Relaxed point defects in BiScO4 (Cmmm)

Each is one defect in a periodic cell, named by the atoms that it adds and removes. Nearby atoms may have rearranged, and its site needn't be the most stable one. Unless it was free, the lattice is the bulk crystal's, which may come from another functional.

One interstitial Bi atom (Bi13O48Sc12, charge +4, atomic moments summing to 0.9 μB), loosely relaxed in r2SCAN:
73
Lattice="6.9916 -6.735 0 6.9916 6.735 0 0 0 9.8472" pbc="T T T"
O 3.336 -1.332 0.014
O 7.081 4.554 0.024
O 7.232 -2.089 0.17
O 10.25 -1.36 0.198
Bi 6.773 -3.784 1.637
O 9.174 -3.699 1.643
O 4.712 -3.463 1.638
Sc 8.787 -1.689 1.643
O 5.556 -0.219 1.639
Sc 3.432 -0.036 1.641
O 12.702 0.037 1.639
O 1.333 0.122 1.641
O 8.256 0.242 1.64
Sc 10.73 0.335 1.641
O 9.085 3.173 1.641
Sc 7.009 3.252 1.642
O 4.894 3.43 1.641
O 7.234 -2.088 3.111
O 10.251 -1.358 3.083
O 3.338 -1.331 3.271
Bi 6.805 0.035 3.331
O 3.687 1.197 3.315
O 6.732 2.064 3.332
Bi 3.65 3.236 3.337
Bi 10.36 3.365 3.341
O 7.084 4.553 3.258
Bi 7.038 6.575 3.331
O 10.543 1.306 3.37
O 6.874 -4.818 3.454
O 9.129 -3.484 4.847
O 4.866 -3.306 4.876
O 12.568 -0.175 4.885
Sc 10.435 -0.08 4.921
O 8.299 0.022 4.858
Sc 6.998 -3.357 4.961
O 5.583 -0.272 4.985
Sc 3.448 -0.076 4.972
O 1.337 0.013 4.974
O 9.089 3.235 4.993
Sc 6.987 3.335 4.984
O 4.86 3.529 4.989
O 6.895 -4.671 6.566
Bi 10.397 -3.398 6.561
O 7.159 -2.113 6.559
O 3.423 -1.386 6.564
O 10.282 -1.34 6.566
Bi 7.025 -0.048 6.562
Bi 13.883 -0.023 6.565
O 10.558 1.213 6.564
O 3.55 1.278 6.566
O 6.858 1.998 6.568
Bi 10.549 3.289 6.568
O 7.015 4.65 6.564
O 5.583 -0.275 8.139
O 9.085 3.235 8.136
Sc 6.985 3.338 8.149
O 4.857 3.529 8.141
Sc 6.998 -3.355 8.162
O 12.569 -0.175 8.247
Sc 3.449 -0.078 8.158
Sc 10.436 -0.08 8.21
O 1.338 0.006 8.155
O 9.13 -3.48 8.278
O 4.868 -3.304 8.254
O 8.299 0.014 8.264
O 6.883 -4.818 9.668
Bi 6.806 0.035 9.793
O 3.685 1.198 9.811
O 10.539 1.306 9.758
O 6.733 2.063 9.8
Bi 3.647 3.236 9.794
Bi 10.357 3.365 9.784
Bi 7.042 6.575 9.798

O in place of one Sc atom (Bi12O49Sc11, charge +1, atomic moments summing to 1.7 μB), loosely relaxed in r2SCAN:
72
Lattice="6.9916 -6.735 0 6.9916 6.735 0 0 0 9.8472" pbc="T T T"
O 7.055 -4.711 0.04
Bi 10.513 -3.271 0.014
Bi 6.97 -0.012 0.02
O 10.563 1.327 0.02
O 7.077 4.682 0.002
Sc 7.032 -3.334 1.648
O 9.148 -3.312 1.635
O 5.63 -0.006 1.622
O 8.396 0.017 1.639
Sc 10.476 -0.015 1.633
O 12.715 -0.005 1.641
Sc 6.991 3.33 1.645
O 9.13 3.333 1.623
O 4.89 3.399 1.609
O 4.876 -3.32 1.655
O 1.567 -0.167 1.785
O 2.904 -0.458 1.988
O 3.08 -1.17 3.134
Bi 6.947 0.009 3.247
Bi 10.485 3.251 3.226
O 7.036 -4.7 3.272
O 7.044 -2.074 3.275
O 10.548 -1.315 3.26
O 10.558 1.227 3.292
O 7 2.089 3.3
Bi 3.53 3.37 3.296
O 6.976 4.683 3.276
Bi 13.903 -0.011 3.392
O 3.587 1.389 3.407
O 4.858 -3.22 4.827
Sc 7.04 -3.339 4.915
O 5.604 -0.061 4.916
Sc 10.436 -0.065 4.933
O 1.37 0.017 4.941
O 8.332 0.002 4.895
Sc 3.511 0.142 4.948
Sc 6.988 3.377 4.927
O 9.146 3.436 4.854
O 9.132 -3.299 4.951
O 12.576 -0.017 4.993
O 4.896 3.473 4.972
O 6.987 -4.666 6.538
Bi 3.517 -3.347 6.524
O 3.487 -1.289 6.521
O 10.49 1.327 6.489
O 6.987 2.061 6.541
Bi 10.509 -3.343 6.576
O 7.002 -2.073 6.576
O 10.444 -1.281 6.619
Bi 0.016 0.006 6.572
Bi 6.988 -0.007 6.556
O 3.51 1.324 6.588
O 7.055 4.679 6.582
O 4.901 -3.414 8.149
O 9.139 3.289 8.149
Sc 7.009 -3.376 8.196
O 9.148 -3.417 8.235
Sc 3.525 -0.079 8.192
O 5.621 0.018 8.203
O 8.344 0.022 8.216
O 12.604 0.009 8.18
O 1.389 0.05 8.21
Sc 10.455 0.077 8.18
Sc 7.032 3.333 8.191
O 4.891 3.395 8.223
O 3.49 -1.368 9.722
Bi 3.522 -3.362 9.8
O 7.013 -2.1 9.824
O 10.523 -1.227 9.811
Bi 13.948 -0.017 9.773
O 3.349 1.334 9.794
O 7.008 2.078 9.842

O in place of one Sc atom (Bi12O49Sc11, charge -1), loosely relaxed in r2SCAN:
72
Lattice="6.9916 -6.735 0 6.9916 6.735 0 0 0 9.8472" pbc="T T T"
O 6.986 -2.041 0.023
Bi 0.032 0.027 0.026
Bi 7.032 0.037 0.017
Bi 10.458 3.254 0.024
O 7.017 4.682 0.022
O 3.113 -1.343 0.44
O 4.855 -3.435 1.644
Sc 7.016 -3.377 1.641
O 9.115 -3.341 1.64
Sc 10.52 -0.1 1.638
O 8.449 -0.012 1.639
O 12.587 -0.012 1.638
O 1.318 0.206 1.64
O 5.766 0.253 1.638
O 9.088 3.112 1.644
Sc 6.963 3.342 1.64
O 4.865 3.409 1.64
O 3.798 -0.983 1.651
O 3.118 -1.342 2.866
O 6.924 -4.63 3.325
O 6.988 -2.042 3.254
O 10.484 -1.341 3.309
Bi 0.03 0.025 3.25
Bi 7.033 0.036 3.261
O 10.523 1.214 3.303
O 7.057 2.108 3.346
Bi 10.457 3.248 3.262
Bi 3.496 3.33 3.282
O 7.015 4.682 3.253
O 3.514 1.346 3.425
Sc 6.996 -3.318 4.912
O 4.843 -3.243 4.885
O 1.386 -0.007 4.917
O 5.619 -0.037 4.89
O 8.369 0.013 4.94
Sc 10.509 -0.038 4.94
O 12.639 -0.007 4.917
Sc 3.5 0.064 4.883
Sc 6.977 3.421 4.92
O 9.129 3.45 4.92
O 9.103 -3.316 4.952
O 4.874 3.44 4.951
Bi 7.015 -6.707 6.563
O 6.955 -4.638 6.564
Bi 10.488 -3.359 6.561
Bi 3.509 -3.31 6.563
O 6.955 -2.04 6.563
O 3.5 -1.257 6.565
O 10.492 -1.289 6.565
Bi 6.958 0.021 6.561
O 3.513 1.289 6.56
O 10.527 1.346 6.562
O 6.983 2.086 6.563
O 7.035 4.701 6.562
Sc 6.996 -3.319 8.216
O 9.104 -3.324 8.171
O 4.843 -3.246 8.242
O 1.389 -0.002 8.208
O 5.62 -0.033 8.234
O 8.367 0.012 8.184
Sc 10.509 -0.036 8.185
O 12.64 -0.007 8.209
Sc 3.502 0.075 8.23
O 4.874 3.433 8.171
Sc 6.979 3.421 8.204
O 9.132 3.453 8.207
O 3.517 1.343 9.707
O 6.922 -4.629 9.806
O 10.485 -1.343 9.816
O 10.52 1.219 9.82
O 7.063 2.11 9.782
Bi 3.496 3.329 9.844

O in place of one Sc atom (Bi12O49Sc11, charge -3), loosely relaxed in r2SCAN:
72
Lattice="6.9916 -6.735 0 6.9916 6.735 0 0 0 9.8472" pbc="T T T"
Bi 0.066 0.021 0.012
Bi 6.973 0.023 0.016
O 10.487 1.297 0.009
O 4.864 -3.394 1.63
Sc 6.996 -3.335 1.625
O 9.11 -3.275 1.645
Sc 10.498 -0.064 1.612
O 8.408 -0.017 1.631
O 5.668 0.069 1.638
O 9.112 3.33 1.628
O 4.869 3.429 1.638
Sc 6.979 3.415 1.624
O 1.388 -0.142 1.689
O 12.573 0.022 1.664
O 3.276 -0.837 2.126
Bi 6.981 0.032 3.245
Bi 6.981 -6.714 3.265
O 7 -4.62 3.279
O 6.977 -2.036 3.282
O 3.558 -1.316 3.329
O 10.499 -1.319 3.29
O 10.472 1.2 3.281
O 7.037 2.096 3.292
Bi 10.48 3.217 3.273
Bi 3.497 3.363 3.28
O 6.97 4.66 3.297
O 3.484 1.394 3.445
O 4.869 -3.371 4.923
Sc 7.001 -3.335 4.91
O 1.376 -0.002 4.915
O 5.622 0.009 4.911
O 8.358 -0.008 4.908
Sc 10.48 -0.037 4.937
O 12.606 0.014 4.923
Sc 6.985 3.394 4.921
O 9.115 3.372 4.937
O 9.105 -3.245 4.952
Sc 3.49 0.136 4.964
O 4.877 3.468 4.952
O 7.014 -4.642 6.528
O 3.525 -1.277 6.529
O 10.479 1.314 6.519
O 6.983 2.072 6.538
Bi 6.994 -6.719 6.552
Bi 3.502 -3.333 6.569
Bi 10.489 -3.327 6.565
O 6.941 -2.043 6.564
O 10.499 -1.264 6.589
Bi 6.992 0.016 6.558
O 3.502 1.352 6.575
O 7.016 4.677 6.561
O 1.384 0.034 8.131
O 4.88 -3.498 8.175
Sc 6.989 -3.368 8.198
O 9.101 -3.283 8.165
O 8.368 0.011 8.203
Sc 10.502 0.045 8.192
O 12.625 0.034 8.188
O 5.639 0.064 8.19
O 9.109 3.266 8.172
O 4.877 3.414 8.175
Sc 6.994 3.383 8.201
Sc 3.504 0.039 8.266
O 3.527 -1.403 9.575
O 7.011 -4.578 9.845
O 6.97 -2.036 9.815
O 10.503 -1.316 9.799
O 3.445 1.36 9.772
O 7.03 2.081 9.84
Bi 3.488 3.342 9.841
Bi 10.488 3.365 9.833
O 6.979 4.626 9.815

O in place of one Sc atom (Bi12O49Sc11, charge -2, atomic moments summing to 0.9 μB), loosely relaxed in r2SCAN:
72
Lattice="6.9916 -6.735 0 6.9916 6.735 0 0 0 9.8472" pbc="T T T"
Bi 0.021 0.021 0.009
Bi 6.957 0.018 0.017
O 10.486 1.294 0.015
O 4.868 -3.407 1.636
Sc 7.008 -3.348 1.633
O 9.11 -3.297 1.643
Sc 10.482 -0.078 1.604
O 5.661 0.045 1.646
O 8.392 -0.002 1.627
O 12.574 -0.006 1.623
O 1.307 0.067 1.643
O 9.123 3.338 1.641
O 4.876 3.438 1.641
Sc 6.979 3.389 1.634
O 3.42 -0.863 2.108
Bi 6.986 -6.704 3.253
O 6.948 -4.632 3.3
O 6.981 -2.05 3.274
O 3.579 -1.329 3.33
O 10.49 -1.322 3.282
Bi 6.978 0.027 3.253
O 10.491 1.192 3.271
O 7.024 2.103 3.298
Bi 10.495 3.209 3.272
Bi 3.498 3.36 3.28
O 7.002 4.689 3.272
O 3.501 1.383 3.449
O 4.865 -3.36 4.915
Sc 7.001 -3.327 4.917
O 1.368 -0.005 4.909
O 5.624 0.005 4.922
O 8.356 -0.004 4.907
Sc 10.486 -0.048 4.933
O 12.618 -0.002 4.916
Sc 6.984 3.409 4.915
O 9.121 3.385 4.905
O 9.107 -3.257 4.955
Sc 3.496 0.145 4.979
O 4.878 3.48 4.959
O 7.015 -4.656 6.533
O 3.494 -1.275 6.539
O 10.476 1.312 6.509
O 6.987 2.086 6.534
Bi 6.995 -6.717 6.56
Bi 3.494 -3.339 6.558
Bi 10.486 -3.323 6.575
O 6.945 -2.044 6.568
O 10.483 -1.259 6.592
Bi 7 0.022 6.558
O 3.491 1.349 6.588
O 7.042 4.691 6.566
O 4.88 -3.507 8.156
Sc 6.987 -3.361 8.195
O 9.098 -3.303 8.175
O 1.357 0.041 8.192
O 8.355 0.018 8.213
O 12.618 0.018 8.205
O 5.639 0.058 8.183
Sc 10.486 0.05 8.193
O 9.105 3.253 8.166
O 4.886 3.434 8.174
Sc 6.995 3.376 8.198
Sc 3.497 0.034 8.283
O 3.544 -1.417 9.57
O 6.972 -4.639 9.837
O 6.965 -2.061 9.824
O 10.488 -1.319 9.795
O 3.496 1.352 9.78
O 7.009 2.097 9.841
Bi 3.496 3.342 9.841
Bi 10.493 3.356 9.822
O 7.02 4.678 9.829

O in place of one Sc atom (Bi12O49Sc11, charge +2, atomic moments summing to 0.7 μB), loosely relaxed in r2SCAN:
72
Lattice="6.9916 -6.735 0 6.9916 6.735 0 0 0 9.8472" pbc="T T T"
O 7.047 -4.708 0.036
Bi 6.981 -0.01 0.011
O 7.07 4.69 0.005
O 9.148 -3.403 1.646
Sc 7.002 -3.337 1.645
O 5.632 -0.011 1.607
O 8.401 0.017 1.637
Sc 10.472 0.044 1.616
O 12.698 -0.004 1.629
Sc 7 3.33 1.639
O 4.878 3.402 1.607
O 9.132 3.351 1.627
O 4.869 -3.326 1.656
O 1.566 -0.134 1.803
O 2.906 -0.369 2.035
O 3.084 -1.135 3.154
Bi 6.94 0.006 3.236
Bi 10.48 3.274 3.225
O 7.014 -4.709 3.267
Bi 10.501 -3.269 3.256
O 7.053 -2.077 3.274
O 10.563 -1.251 3.258
O 10.558 1.256 3.297
O 7.027 2.085 3.29
O 6.957 4.68 3.278
Bi 13.86 -0.018 3.393
O 3.894 1.395 3.427
O 4.848 -3.189 4.836
O 9.147 -3.385 4.898
Sc 7.022 -3.346 4.906
O 1.371 0.04 4.912
O 5.585 -0.046 4.914
O 8.315 0.004 4.891
Sc 10.415 -0.027 4.936
O 4.869 3.316 4.909
Sc 7.015 3.364 4.917
O 9.156 3.454 4.865
Sc 3.488 0.037 5.044
O 12.559 -0.019 5.005
O 6.982 -4.665 6.534
Bi 3.517 -3.367 6.541
O 10.486 1.314 6.504
O 6.986 2.064 6.537
O 7.021 -2.074 6.559
O 3.478 -1.304 6.566
O 10.446 -1.315 6.58
Bi 0.026 0.007 6.565
Bi 6.98 -0.004 6.562
O 3.496 1.293 6.597
Bi 3.505 3.361 6.57
O 7.023 4.68 6.556
O 4.903 -3.388 8.148
O 9.135 3.315 8.147
Sc 7.008 -3.37 8.194
O 9.145 -3.439 8.228
Sc 3.523 -0.095 8.237
O 5.615 0.015 8.207
O 8.348 0.018 8.206
O 12.599 -0.002 8.167
O 1.389 0.052 8.215
Sc 10.454 0.053 8.175
Sc 7.032 3.339 8.187
O 4.883 3.377 8.21
Bi 3.515 -3.344 9.794
Bi 10.514 -3.265 9.843
O 7.043 -2.101 9.828
O 3.492 -1.349 9.781
O 10.501 -1.229 9.826
Bi 13.936 -0.009 9.765
O 3.353 1.34 9.844
O 10.56 1.341 9.838
O 7.007 2.083 9.837

O in place of one Bi atom (Bi11O49Sc12, charge +1, atomic moments summing to 3.3 μB), loosely relaxed in r2SCAN:
72
Lattice="6.9916 -6.735 0 6.9916 6.735 0 0 0 9.8472" pbc="T T T"
Bi 3.507 -3.378 -0.001
Bi 6.951 -0.05 0.004
O 7.012 2.023 0.008
O 6.77 -4.896 0.202
O 13.245 0.629 0.312
O 12.638 0.409 1.529
O 4.883 -3.394 1.646
O 9.127 -3.382 1.634
O 8.349 -0.083 1.63
Sc 3.439 -0.026 1.647
Sc 10.41 -0.004 1.606
O 4.893 3.357 1.616
Sc 7.016 3.381 1.638
O 9.13 3.403 1.633
O 1.444 -0.107 1.657
O 5.63 -0.061 1.661
Sc 7.004 -3.284 1.762
O 10.571 -1.307 3.233
Bi 0.208 -0.007 3.208
O 7.076 -4.657 3.293
Bi 3.511 -3.379 3.293
O 6.994 -2.049 3.346
O 3.576 -1.327 3.318
Bi 7.005 0.018 3.294
O 3.551 1.294 3.288
O 10.464 1.285 3.25
O 7.021 2.073 3.269
Bi 3.535 3.354 3.278
O 6.918 4.667 3.271
O 12.705 0.039 4.803
O 4.887 -3.446 4.939
Sc 7.021 -3.406 4.933
O 9.143 -3.369 4.905
O 1.445 -0.051 4.928
Sc 3.549 -0.011 4.929
O 5.657 0.009 4.938
O 8.404 -0.013 4.915
Sc 10.561 -0.026 4.887
O 4.881 3.36 4.941
Sc 6.998 3.375 4.914
O 9.131 3.354 4.934
O 10.448 -1.324 6.537
Bi 0.024 -0.023 6.495
O 7.13 -4.692 6.575
Bi 3.513 -3.374 6.57
O 6.996 -2.091 6.574
O 3.556 -1.318 6.575
Bi 7.027 -0.016 6.551
O 3.5 1.289 6.586
O 10.523 1.271 6.569
O 7.024 2.047 6.553
Bi 3.49 3.35 6.565
O 7.005 4.662 6.584
O 12.44 0.282 7.879
Sc 6.993 -3.356 8.148
O 4.891 -3.43 8.213
O 9.107 -3.406 8.235
O 8.337 -0.054 8.218
Sc 10.396 -0.057 8.207
O 1.374 0.044 8.163
Sc 3.553 -0.021 8.216
O 5.644 -0.029 8.181
Sc 7.001 3.311 8.192
O 4.878 3.388 8.204
O 9.122 3.412 8.211
O 6.999 -2.156 9.842
O 3.556 -1.323 9.826
O 10.547 -1.316 9.844
O 3.537 1.285 9.834
O 10.416 1.294 9.827
Bi 3.513 3.343 9.845
O 6.837 4.69 9.807

O in place of one Bi atom (Bi11O49Sc12, charge -1, atomic moments summing to 1.7 μB), loosely relaxed in r2SCAN:
72
Lattice="6.9916 -6.735 0 6.9916 6.735 0 0 0 9.8472" pbc="T T T"
O 6.983 -2.033 0.004
O 3.558 -1.317 0.015
O 3.582 1.299 0.002
O 6.715 4.833 0.177
O 6.405 6.145 0.336
O 12.66 -0.368 1.501
O 4.884 -3.411 1.616
Sc 7.009 -3.375 1.643
O 9.12 -3.429 1.633
O 8.342 0.047 1.624
Sc 10.405 -0.018 1.585
O 9.114 3.385 1.638
Sc 3.431 -0.002 1.653
O 5.628 0.052 1.658
O 4.868 3.358 1.653
O 1.455 0.046 1.787
Sc 6.988 3.296 1.75
O 10.467 -1.308 3.24
O 10.551 1.28 3.221
O 6.904 -4.666 3.269
Bi 3.523 -3.379 3.273
O 7.002 -2.074 3.264
O 3.596 -1.323 3.297
Bi 0.162 0 3.319
Bi 6.991 -0.014 3.289
O 3.59 1.302 3.316
O 6.99 2.054 3.334
Bi 3.505 3.355 3.29
O 7.013 4.648 3.293
O 4.865 -3.412 4.928
Sc 6.979 -3.39 4.921
O 9.105 -3.419 4.897
Sc 3.534 -0.007 4.937
O 5.659 0.004 4.941
O 8.387 0.024 4.893
Sc 10.561 -0.011 4.894
O 12.687 -0.024 4.88
O 4.864 3.43 4.932
Sc 6.993 3.412 4.948
O 9.128 3.379 4.893
O 1.434 0.014 4.992
O 10.344 -1.321 6.51
O 10.386 1.307 6.509
O 6.996 -4.616 6.55
Bi 10.466 -3.373 6.552
O 7.016 -2.053 6.55
O 3.585 -1.326 6.556
Bi 7.037 0.013 6.569
O 3.584 1.314 6.552
O 7.008 2.087 6.582
Bi 10.47 3.361 6.557
O 7.036 4.657 6.556
Bi 0.041 0.029 6.685
O 12.467 -0.056 7.956
O 1.44 -0.002 8.137
Sc 6.979 3.397 8.142
O 4.862 -3.429 8.197
Sc 6.992 -3.351 8.179
O 9.109 -3.437 8.22
Sc 3.391 -0.009 8.206
O 5.623 0.028 8.171
O 8.36 0.034 8.226
Sc 10.542 -0.005 8.169
O 4.866 3.437 8.193
O 9.101 3.422 8.225
O 6.844 -4.679 9.832
Bi 3.506 -3.371 9.841
O 10.433 -1.332 9.838
Bi 6.939 0.044 9.825
O 10.472 1.3 9.846
O 6.989 2.16 9.844
Bi 3.506 3.342 9.841

O in place of one Bi atom (Bi11O49Sc12, charge -3), loosely relaxed in r2SCAN:
72
Lattice="6.9916 -6.735 0 6.9916 6.735 0 0 0 9.8472" pbc="T T T"
Bi 3.525 -3.371 -0.001
O 3.587 -1.317 0.007
O 10.484 1.3 0.01
O 6.998 2.142 0
Bi 3.501 3.35 0.001
O 6.762 4.751 0.174
O 13.246 -0.632 0.329
Sc 7.004 -3.457 1.556
O 4.864 -3.382 1.643
O 12.607 -0.463 1.597
Sc 3.438 -0.003 1.649
Sc 10.426 -0.024 1.601
O 8.357 0.063 1.642
O 9.125 3.38 1.643
O 9.141 -3.4 1.652
O 5.631 0.063 1.653
Sc 6.994 3.35 1.725
O 4.866 3.363 1.661
O 1.506 -0.01 1.805
Bi 0.107 -0.024 3.238
O 10.551 1.286 3.229
O 6.92 -4.67 3.276
Bi 3.522 -3.373 3.276
O 7 -2.068 3.269
O 3.626 -1.318 3.314
O 10.446 -1.301 3.27
Bi 6.978 -0.019 3.29
O 3.604 1.31 3.314
O 6.982 2.048 3.319
Bi 3.508 3.363 3.287
O 7.039 4.609 3.334
O 4.852 -3.432 4.938
Sc 6.976 -3.379 4.916
O 9.111 -3.425 4.894
O 1.414 -0.001 4.929
Sc 3.508 0.003 4.931
O 5.646 0.028 4.949
Sc 10.563 0.001 4.91
O 12.667 -0.034 4.868
O 8.388 0.05 4.895
O 4.86 3.432 4.938
O 9.12 3.382 4.898
Sc 6.984 3.371 4.961
O 7.032 -4.626 6.522
O 7.023 -2.048 6.55
O 3.59 -1.318 6.538
O 10.333 -1.315 6.509
O 3.581 1.32 6.545
O 10.351 1.318 6.514
O 7.027 4.643 6.547
Bi 10.458 -3.365 6.559
Bi 0.048 0.022 6.632
Bi 7.034 0.01 6.577
O 7.004 2.093 6.628
Bi 10.453 3.369 6.568
O 12.458 -0.004 7.871
O 1.469 -0.058 8.058
O 4.837 -3.421 8.175
O 9.131 -3.425 8.21
Sc 3.4 -0.007 8.202
O 5.622 0.038 8.176
Sc 10.567 -0.004 8.176
O 8.38 0.058 8.219
O 9.099 3.43 8.243
O 4.856 3.455 8.192
Sc 6.966 3.482 8.214
Sc 6.984 -3.456 8.263
O 6.938 -4.536 9.839
O 6.996 -2 9.84
O 10.397 -1.326 9.837
Bi 6.961 0.049 9.826
O 3.594 1.305 9.843

O in place of one Bi atom (Bi11O49Sc12, charge -2, atomic moments summing to 0.9 μB), loosely relaxed in r2SCAN:
72
Lattice="6.9916 -6.735 0 6.9916 6.735 0 0 0 9.8472" pbc="T T T"
Bi 3.509 -3.367 0
O 3.568 -1.314 0.013
O 3.572 1.297 0.002
O 6.714 4.85 0.178
O 6.422 6.17 0.336
Sc 6.995 -3.464 1.549
O 12.668 -0.342 1.493
O 4.852 -3.381 1.634
O 9.138 -3.383 1.647
Sc 10.4 -0.012 1.586
O 8.349 0.07 1.628
O 4.871 3.355 1.648
O 9.099 3.391 1.637
Sc 3.438 -0.005 1.653
O 5.626 0.08 1.655
O 1.472 -0.036 1.82
Sc 6.983 3.295 1.751
O 10.494 -1.294 3.244
O 10.545 1.288 3.218
O 6.911 -4.691 3.276
Bi 3.515 -3.369 3.269
O 6.991 -2.082 3.266
O 3.605 -1.314 3.312
Bi 0.166 -0.012 3.335
Bi 6.989 -0.043 3.283
O 3.57 1.309 3.31
O 6.992 2.037 3.324
Bi 3.5 3.367 3.282
O 6.986 4.634 3.304
O 4.852 -3.423 4.924
Sc 6.975 -3.384 4.923
O 9.112 -3.403 4.897
Sc 3.535 0.003 4.937
O 5.656 0.029 4.938
O 8.391 0.024 4.891
Sc 10.56 0.002 4.895
O 12.683 -0.04 4.885
O 4.861 3.413 4.929
Sc 6.983 3.376 4.945
O 9.114 3.383 4.891
O 1.437 -0.018 4.998
O 7.008 -4.643 6.536
O 3.601 -1.318 6.543
O 10.364 -1.309 6.504
O 10.382 1.315 6.512
O 7.008 4.636 6.54
Bi 10.467 -3.362 6.559
O 7.008 -2.062 6.55
Bi 7.034 -0.017 6.569
O 3.569 1.321 6.554
O 7.012 2.07 6.588
Bi 10.463 3.372 6.553
Bi 0.037 0.014 6.688
O 12.464 -0.053 7.969
O 1.458 -0.095 8.106
Sc 6.98 3.398 8.141
O 4.827 -3.412 8.182
O 9.13 -3.397 8.205
Sc 3.399 -0.01 8.203
Sc 10.537 -0.003 8.17
O 5.621 0.059 8.175
O 8.363 0.062 8.223
O 4.873 3.432 8.202
O 9.094 3.423 8.229
Sc 6.978 -3.453 8.271
O 6.95 -4.547 9.837
O 6.982 -1.994 9.843
O 10.44 -1.324 9.84
Bi 6.946 0.05 9.827
O 10.456 1.302 9.845
O 6.99 2.164 9.845
Bi 3.49 3.345 9.842

Sc in place of one O atom (Bi12O47Sc13, charge +1), loosely relaxed in r2SCAN:
72
Lattice="6.9916 -6.735 0 6.9916 6.735 0 0 0 9.8472" pbc="T T T"
O 10.419 -1.271 0.002
Bi 0.801 -0.215 0.001
Bi 7.101 -0.152 0.001
Bi 10.149 3.523 0.001
O 7.286 4.495 0.001
O 4.851 -3.405 1.443
O 12.637 0.273 1.545
O 4.831 3.317 1.572
Sc 6.934 3.274 1.624
O 9.13 -3.208 1.717
Sc 10.418 -0.043 1.713
O 5.629 0.069 1.705
Sc 7.069 -3.29 1.847
Sc 3.608 0.111 1.751
O 8.421 0.052 1.835
O 9.085 3.387 1.765
O 1.565 -0.02 2.04
O 6.815 4.7 3.204
O 6.995 -4.611 3.296
Bi 3.592 -3.35 3.286
O 6.939 -1.979 3.331
O 3.684 -1.308 3.286
O 10.637 -1.263 3.31
Bi 13.918 0.023 3.283
Bi 6.964 0.101 3.32
O 10.563 1.339 3.276
O 6.999 2.156 3.343
Bi 3.584 3.417 3.309
O 3.55 1.369 3.357
O 4.946 -3.411 4.921
Sc 7.058 -3.292 4.922
O 9.175 -3.265 4.922
O 1.304 -0.063 4.923
Sc 3.43 -0.01 4.922
O 8.369 0.034 4.922
O 5.593 0.078 4.923
Sc 10.468 0.061 4.923
O 12.581 0.119 4.923
O 4.935 3.42 4.922
Sc 7.067 3.499 4.922
O 9.203 3.458 4.921
O 6.993 -4.609 6.545
O 6.941 -1.979 6.506
O 10.644 -1.265 6.534
Bi 6.967 0.1 6.526
O 3.551 1.368 6.486
O 6.999 2.155 6.504
Bi 3.585 3.416 6.535
Bi 3.593 -3.351 6.554
O 3.68 -1.309 6.56
Bi 13.918 0.024 6.564
O 10.549 1.339 6.566
O 6.818 4.702 6.64
O 1.564 -0.009 7.807
Sc 7.067 -3.288 7.993
O 8.42 0.038 8.013
O 9.129 -3.202 8.125
Sc 10.421 -0.047 8.131
Sc 3.609 0.108 8.093
O 5.63 0.054 8.141
O 9.086 3.389 8.079
Sc 6.935 3.28 8.22
O 12.632 0.272 8.297
O 4.832 3.32 8.271
O 4.848 -3.404 8.398
Sc 5.44 -5.148 9.844
O 7.122 -4.088 9.843
Bi 10.394 -3.346 9.844
O 3.16 -1.144 9.846
O 3.264 1.326 9.844
O 10.402 1.378 9.843
O 7.074 1.94 9.843

Sc in place of one O atom (Bi12O47Sc13, charge +3), loosely relaxed in r2SCAN:
72
Lattice="6.9916 -6.735 0 6.9916 6.735 0 0 0 9.8472" pbc="T T T"
Bi 10.421 -3.376 0.003
O 10.504 -1.31 0.001
O 3.132 -1.154 0
Bi 0.844 -0.075 0.002
Bi 7.102 0.282 0
O 7.189 4.685 0.001
O 4.826 -3.423 1.447
O 5.716 -0.165 1.518
O 8.361 -0.183 1.612
O 12.641 0.269 1.554
O 4.841 3.319 1.589
O 9.125 -3.274 1.704
Sc 10.493 -0.1 1.692
Sc 3.612 0.039 1.746
Sc 6.913 3.531 1.67
Sc 7.057 -3.207 1.842
O 9.057 3.436 1.76
O 1.582 -0.09 2.054
O 6.989 -4.574 3.24
O 10.422 1.299 3.228
O 7.001 2.123 3.221
Bi 6.934 -6.665 3.29
Bi 3.564 -3.384 3.283
O 3.766 -1.333 3.293
O 10.561 -1.295 3.318
Bi 6.981 0.086 3.307
O 3.652 1.312 3.314
Bi 3.564 3.37 3.3
O 6.81 4.739 3.316
O 6.966 -1.955 3.398
O 4.916 -3.517 4.921
Sc 7.041 -3.352 4.921
O 9.165 -3.391 4.922
Sc 3.455 -0.022 4.923
O 1.32 0.062 4.922
O 5.622 0.142 4.921
O 8.365 0.104 4.924
Sc 10.475 0.051 4.923
O 12.577 0.199 4.922
O 4.919 3.375 4.919
Sc 7.034 3.424 4.923
O 9.174 3.467 4.923
O 6.96 -1.954 6.439
O 10.566 -1.296 6.527
Bi 6.977 0.087 6.536
O 3.652 1.312 6.529
Bi 3.569 3.37 6.539
O 6.809 4.74 6.529
Bi 6.934 -6.663 6.554
O 6.987 -4.572 6.604
Bi 3.566 -3.384 6.561
O 3.769 -1.334 6.553
O 10.421 1.299 6.615
O 6.998 2.123 6.628
O 1.581 -0.085 7.792
Sc 7.064 -3.203 7.998
O 9.131 -3.272 8.139
Sc 3.611 0.037 8.098
O 9.058 3.438 8.083
O 8.356 -0.198 8.233
Sc 10.49 -0.102 8.152
Sc 6.913 3.536 8.176
O 5.716 -0.163 8.325
O 12.639 0.267 8.288
O 4.839 3.32 8.257
O 4.827 -3.423 8.396
Sc 5.435 -5.11 9.84
O 7.081 -3.986 9.842
O 3.318 1.289 9.843
O 10.385 1.355 9.842
O 7.116 2.249 9.845
Bi 10.131 3.515 9.845
